Relaxed structures: F-43m AgI(110) on C2/m CuNbO3(110)

3 cells of AgI(110) on 2 of CuNbO3(110), with [001] along [1-10]; the film is strained by −1.6% and −4.3% in the plane and +4.0% along its normal. The learned potential PET-MAD placed the film on the substrate, for up to three pairs of terminations. DFT then relaxed up to 6 Å on each side of the interface, with the rest of the substrate held and the rest of the film rigid, and the same atoms of each slab alone.

The interface (24 Ag, 32 Cu, 24 I, 32 Nb and 96 O atoms), relaxed in r2SCAN+rVV10:
208
Lattice="6.34 0 0 0.3563 13.3643 0 0 0 57.6" pbc="T T F"
O 5.029 2.11 7.113
O 5.207 8.792 7.113
O 1.868 6.198 8.183
O 2.046 12.88 8.183
O 4.343 4.659 8.37
O 4.521 11.342 8.37
O 0.819 3.576 8.481
O 0.997 10.258 8.481
Nb 5.327 2.837 8.628
Nb 5.505 9.519 8.628
Cu 2.504 1.007 8.786
Nb 2.397 4.598 8.828
Cu 2.683 7.689 8.786
Nb 2.576 11.28 8.828
Cu 5.104 6.234 9.092
Cu 5.282 12.916 9.092
O 3.296 2.572 9.34
O 3.474 9.255 9.34
O 5.754 1.14 9.676
O 5.932 7.822 9.676
O 2.518 4.735 10.703
O 2.696 11.417 10.703
O 5.162 3.301 10.947
O 5.341 9.984 10.947
Cu 3.436 6.253 11.254
Cu 3.614 12.935 11.254
O 1.467 2.174 11.387
Nb 3.247 2.834 11.431
O 1.645 8.856 11.387
Nb 3.425 9.516 11.431
Cu 5.875 4.878 11.506
Cu 6.053 11.56 11.506
Nb 6.096 1.383 11.665
Nb 6.274 8.065 11.665
O 4.009 1.133 11.89
O 4.188 7.815 11.89
O 0.35 6.369 12.09
O 0.528 13.051 12.09
O 3.314 3.71 13.063
O 3.493 10.392 13.063
O 5.967 2.222 13.458
O 6.145 8.904 13.458
O 2.766 6.279 14.338
O 2.944 12.962 14.338
O 5.272 4.775 14.731
O 5.45 11.457 14.731
Nb 3.24 4.61 14.801
Nb 3.418 11.293 14.801
Cu 3.376 1.073 15.008
Cu 3.555 7.756 15.008
Nb 6.135 3.011 15.137
O 1.5 3.758 15.094
Nb 6.313 9.693 15.137
O 1.679 10.441 15.094
Cu 5.967 6.359 15.425
Cu 6.145 13.041 15.425
O 4.085 2.654 15.602
O 4.263 9.336 15.602
O 0.253 1.257 15.995
O 0.431 7.939 15.995
O 3.404 4.825 16.823
O 3.582 11.507 16.823
O 5.912 3.428 17.216
O 6.09 10.11 17.216
Cu 4.208 6.406 17.394
Cu 4.386 13.088 17.394
O 2.157 2.324 17.724
Nb 3.862 3.071 17.682
O 2.335 9.006 17.724
Nb 4.04 9.754 17.682
Cu 0.28 5.009 17.811
Cu 0.459 11.691 17.811
Nb 0.417 1.472 18.017
Nb 0.596 8.154 18.017
O 4.725 1.307 18.087
O 4.903 7.989 18.087
O 1.069 6.485 18.48
O 1.247 13.167 18.48
O 4.03 3.86 19.361
O 4.208 10.542 19.361
O 0.342 2.372 19.755
O 0.521 9.054 19.755
O 3.481 6.429 20.636
O 3.659 13.112 20.636
O 5.987 4.925 21.029
O 6.165 11.607 21.029
Nb 3.955 4.76 21.099
Nb 4.133 11.443 21.099
Cu 4.092 1.224 21.305
Cu 4.27 7.906 21.305
Nb 0.51 3.161 21.434
O 2.216 3.908 21.392
Nb 0.689 9.843 21.434
O 2.394 10.591 21.392
Cu 0.342 6.509 21.723
Cu 0.52 13.191 21.723
O 4.8 2.804 21.9
O 4.978 9.486 21.9
O 0.969 1.407 22.293
O 1.147 8.089 22.293
O 4.119 4.975 23.121
O 4.297 11.657 23.121
O 0.287 3.578 23.514
O 0.466 10.26 23.514
Cu 4.924 6.556 23.691
Cu 5.102 13.238 23.691
O 2.872 2.474 24.022
Nb 4.577 3.221 23.98
O 3.05 9.156 24.022
Nb 4.755 9.904 23.98
Cu 0.996 5.159 24.109
Cu 1.174 11.841 24.109
Nb 1.133 1.622 24.315
Nb 1.311 8.304 24.315
O 5.44 1.457 24.385
O 5.619 8.139 24.385
O 1.784 6.635 24.778
O 1.962 13.317 24.778
O 4.745 4.01 25.658
O 4.923 10.692 25.658
O 1.058 2.522 26.053
O 1.236 9.204 26.053
O 4.189 6.549 27.009
O 4.387 13.201 27.094
O 0.347 5.086 27.254
O 0.548 11.748 27.288
Nb 4.608 4.855 27.436
Nb 4.818 11.498 27.464
Cu 5.001 8.028 27.615
Cu 4.809 1.347 27.653
Nb 1.128 3.361 27.701
O 2.888 4.066 27.744
Nb 1.336 10.023 27.721
O 3.102 10.702 27.759
Cu 1.076 6.651 27.908
Cu 1.238 13.329 27.952
O 5.516 2.935 28.181
O 5.719 9.591 28.194
O 1.71 1.536 28.494
O 1.962 8.181 28.479
O 4.948 5.099 29.414
O 5.14 11.74 29.481
O 1.018 3.693 29.82
O 1.251 10.333 29.823
Cu 5.769 6.665 29.997
Cu 5.923 13.351 30.033
Cu 1.867 5.244 30.286
Cu 2.034 11.933 30.29
Nb 1.903 1.711 30.409
O 3.533 2.713 30.437
Nb 5.325 3.394 30.43
Nb 2.16 8.28 30.388
Nb 5.568 10.037 30.468
O 2.901 6.666 30.65
O 3.743 9.328 30.581
O 2.588 0.085 30.694
O 6.251 1.577 30.741
O 6.502 8.219 30.697
O 5.485 4.154 31.995
O 5.821 10.701 32.057
Ag 0.654 5.295 33.17
I 2.868 11.576 33.221
I 1.92 2.615 33.419
I 1.796 7.724 33.569
Ag 0.505 10.501 34.13
Ag 0.906 0.044 34.402
I 5.358 5.154 35.743
Ag 3.499 7.237 35.732
Ag 3.413 3.164 35.782
I 5.079 0.76 35.885
Ag 3.588 11.985 35.856
I 5.165 9.58 36.05
Ag 0.24 0.746 38.246
I 2.013 2.928 38.245
Ag 0.359 5.2 38.246
I 2.131 7.382 38.245
Ag 0.478 9.655 38.246
I 2.25 11.837 38.245
I 5.123 0.7 40.638
Ag 3.469 2.973 40.64
I 5.242 5.155 40.638
Ag 3.588 7.428 40.64
I 5.361 9.61 40.638
Ag 3.707 11.882 40.64
Ag 0.24 0.746 43.033
I 2.013 2.928 43.032
Ag 0.359 5.2 43.033
I 2.131 7.382 43.032
Ag 0.478 9.655 43.033
I 2.25 11.837 43.032
I 5.123 0.7 45.425
Ag 3.469 2.973 45.427
I 5.242 5.155 45.425
Ag 3.588 7.428 45.427
I 5.361 9.61 45.425
Ag 3.707 11.882 45.427
I 1.907 2.97 47.745
I 2.025 7.425 47.745
I 2.144 11.88 47.745
Ag 0.024 0.814 47.976
Ag 0.143 5.268 47.976
Ag 0.262 9.723 47.976
Ag 4.382 2.877 49.043
Ag 4.501 7.332 49.043
Ag 4.62 11.787 49.043
I 5.196 0.629 50.483
I 5.315 5.084 50.483
I 5.433 9.539 50.483

The strained slab of F-43m AgI(110) alone (24 Ag and 24 I atoms), relaxed in r2SCAN+rVV10:
48
Lattice="6.34 0 0 0.3563 13.3643 0 0 0 30.72" pbc="T T F"
I 2.197 7.376 6.741
I 2.319 11.829 6.747
I 2.071 2.924 6.761
Ag 1.219 0.714 8.218
Ag 1.364 5.184 8.243
Ag 1.452 9.627 8.209
Ag 3.283 3.039 9.231
Ag 3.379 7.485 9.223
Ag 3.509 11.938 9.228
I 5.058 0.74 9.458
I 5.182 5.204 9.454
I 5.295 9.647 9.457
Ag 0.284 0.744 11.775
I 2.057 2.926 11.774
Ag 0.403 5.198 11.775
I 2.176 7.38 11.774
Ag 0.522 9.653 11.775
I 2.294 11.835 11.774
I 5.167 0.698 14.167
Ag 3.514 2.971 14.168
I 5.286 5.153 14.167
Ag 3.632 7.426 14.168
I 5.405 9.608 14.167
Ag 3.751 11.88 14.168
Ag 0.284 0.744 16.562
I 2.057 2.926 16.561
Ag 0.403 5.198 16.562
I 2.176 7.38 16.561
Ag 0.522 9.653 16.562
I 2.294 11.835 16.561
I 5.167 0.698 18.954
Ag 3.514 2.971 18.955
I 5.286 5.153 18.954
Ag 3.632 7.426 18.955
I 5.405 9.608 18.954
Ag 3.751 11.88 18.955
I 1.951 2.969 21.274
I 2.07 7.423 21.274
I 2.188 11.878 21.274
Ag 0.068 0.812 21.505
Ag 0.187 5.266 21.505
Ag 0.306 9.721 21.505
Ag 4.427 2.875 22.572
Ag 4.545 7.33 22.572
Ag 4.664 11.785 22.572
I 5.24 0.627 24.011
I 5.359 5.082 24.011
I 5.478 9.537 24.011

The interface (24 Ag, 32 Cu, 24 I, 32 Nb and 96 O atoms), relaxed in r2SCAN+rVV10:
208
Lattice="6.34 0 0 0.3563 13.3643 0 0 0 57.6" pbc="T T F"
O 2.152 4.808 6.958
O 2.331 11.49 6.958
O 4.489 3.447 7.394
Cu 2.86 6.419 7.387
O 4.667 10.129 7.394
Cu 3.039 13.101 7.387
Cu 5.193 5.119 7.496
Cu 5.371 11.801 7.496
O 0.738 2.466 7.611
O 0.916 9.148 7.611
O 5.731 0.064 7.741
O 5.909 6.746 7.741
O 3.358 1.391 7.803
Nb 2.476 3.261 7.849
O 3.536 8.073 7.803
Nb 2.654 9.944 7.849
Nb 5.354 1.785 8.135
Nb 5.532 8.467 8.135
O 2.53 3.653 9.65
O 2.708 10.335 9.65
O 5.346 2.052 10.008
O 5.524 8.734 10.008
O 1.981 6.176 10.967
O 2.159 12.858 10.967
O 4.552 4.629 11.309
O 4.73 11.312 11.309
Nb 2.528 4.519 11.401
Nb 2.707 11.201 11.401
Cu 2.633 0.952 11.614
Cu 2.811 7.634 11.614
Nb 5.434 2.862 11.739
O 0.779 3.616 11.688
Nb 5.612 9.545 11.739
O 0.958 10.298 11.688
Cu 5.243 6.211 12.016
Cu 5.421 12.893 12.016
O 3.383 2.518 12.175
O 3.561 9.2 12.175
O 5.878 1.107 12.583
O 6.056 7.789 12.583
O 2.688 4.675 13.411
O 2.867 11.357 13.411
O 5.197 3.278 13.803
O 5.375 9.96 13.803
Cu 3.493 6.256 13.981
Cu 3.671 12.938 13.981
O 1.441 2.174 14.312
Nb 3.146 2.921 14.269
O 1.619 8.856 14.312
Nb 3.325 9.604 14.269
Cu 5.905 4.859 14.398
Cu 6.083 11.541 14.398
Nb 6.042 1.322 14.605
Nb 6.22 8.004 14.605
O 4.01 1.157 14.675
O 4.188 7.839 14.675
O 0.354 6.335 15.068
O 0.532 13.017 15.068
O 3.314 3.71 15.948
O 3.493 10.392 15.948
O 5.967 2.222 16.343
O 6.145 8.904 16.343
O 2.766 6.279 17.224
O 2.944 12.962 17.224
O 5.272 4.775 17.616
O 5.45 11.457 17.616
Nb 3.24 4.61 17.686
Nb 3.418 11.293 17.686
Cu 3.376 1.073 17.893
Cu 3.555 7.756 17.893
Nb 6.135 3.011 18.022
O 1.5 3.758 17.979
Nb 6.313 9.693 18.022
O 1.679 10.441 17.979
Cu 5.967 6.359 18.31
Cu 6.145 13.041 18.31
O 4.085 2.654 18.488
O 4.263 9.336 18.488
O 0.253 1.257 18.88
O 0.431 7.939 18.88
O 3.404 4.825 19.708
O 3.582 11.507 19.708
O 5.912 3.428 20.101
O 6.09 10.11 20.101
Cu 4.208 6.406 20.279
Cu 4.386 13.088 20.279
O 2.157 2.324 20.61
Nb 3.862 3.071 20.567
O 2.335 9.006 20.61
Nb 4.04 9.754 20.567
Cu 0.28 5.009 20.696
Cu 0.459 11.691 20.696
Nb 0.417 1.472 20.903
Nb 0.596 8.154 20.903
O 4.725 1.307 20.972
O 4.903 7.989 20.972
O 1.069 6.485 21.365
O 1.247 13.167 21.365
O 4.03 3.86 22.246
O 4.208 10.542 22.246
O 0.342 2.372 22.641
O 0.521 9.054 22.641
O 3.481 6.429 23.521
O 3.659 13.112 23.521
O 5.987 4.925 23.914
O 6.165 11.607 23.914
Nb 3.955 4.76 23.984
Nb 4.133 11.443 23.984
Cu 4.092 1.224 24.19
Cu 4.27 7.906 24.19
Nb 0.51 3.161 24.319
O 2.216 3.908 24.277
Nb 0.689 9.843 24.319
O 2.394 10.591 24.277
Cu 0.342 6.509 24.608
Cu 0.52 13.191 24.608
O 4.8 2.804 24.785
O 4.978 9.486 24.785
O 0.969 1.407 25.178
O 1.147 8.089 25.178
O 4.119 4.975 26.006
O 4.297 11.657 26.006
O 0.286 3.582 26.409
O 0.45 10.257 26.41
Cu 4.945 6.543 26.57
Cu 5.108 13.233 26.575
O 3.058 9.111 26.817
Nb 4.734 9.88 26.829
O 2.885 2.475 26.897
Nb 4.58 3.231 26.882
Cu 1.006 5.155 26.989
Cu 1.179 11.834 26.966
Nb 1.142 1.598 27.198
Nb 1.304 8.298 27.214
O 5.439 1.456 27.263
O 5.631 8.125 27.273
O 2.003 13.29 27.611
O 1.778 6.629 27.668
O 4.686 4.06 28.573
O 4.784 10.576 28.579
O 1.078 2.459 28.923
O 1.391 9.273 28.915
O 4.433 12.889 30.109
Nb 4.759 11.141 30.384
Cu 4.739 1.109 30.514
Nb 4.507 4.468 30.457
O 4.242 6.246 30.491
Nb 1.021 2.953 30.716
Nb 1.333 9.709 30.72
O 2.738 3.842 30.764
O 0.412 11.578 30.808
O 0.185 4.812 30.948
Cu 4.954 7.825 30.884
O 5.4 2.707 30.965
O 5.718 9.468 31.025
O 3.048 10.575 31.092
Cu 0.902 6.469 31.28
Cu 1.079 13.242 31.268
O 1.644 8.116 31.591
O 1.429 1.507 31.783
Ag 2.349 6.741 33.497
I 4.908 13.113 33.51
I 4.068 4.335 33.628
Ag 2.733 1.866 33.714
I 4.684 8.29 33.88
Ag 3.6 10.773 34.02
Ag 5.666 4.161 35.893
I 1.526 10.882 35.905
I 1.117 1.944 36.012
I 1.246 6.24 36.044
Ag 6.069 13.088 36.06
Ag 6.202 8.68 36.231
Ag 2.593 1.928 38.412
I 4.366 4.11 38.41
Ag 2.712 6.383 38.412
I 4.484 8.565 38.41
Ag 2.83 10.838 38.412
I 4.603 13.02 38.41
I 1.136 1.883 40.804
Ag 5.822 4.156 40.805
I 1.255 6.338 40.804
Ag 5.941 8.61 40.805
I 1.374 10.793 40.804
Ag 6.06 13.065 40.805
Ag 2.593 1.928 43.199
I 4.366 4.11 43.197
Ag 2.712 6.383 43.199
I 4.484 8.565 43.197
Ag 2.83 10.838 43.199
I 4.603 13.02 43.197
I 1.136 1.883 45.591
Ag 5.822 4.156 45.592
I 1.255 6.338 45.591
Ag 5.941 8.61 45.592
I 1.374 10.793 45.591
Ag 6.06 13.065 45.592
I 4.26 4.153 47.911
I 4.378 8.608 47.911
I 4.497 13.063 47.911
Ag 2.377 1.996 48.141
Ag 2.496 6.451 48.141
Ag 2.615 10.906 48.141
Ag 0.395 4.06 49.209
Ag 0.514 8.515 49.209
Ag 0.633 12.97 49.209
I 1.209 1.812 50.648
I 1.327 6.267 50.648
I 1.446 10.722 50.648
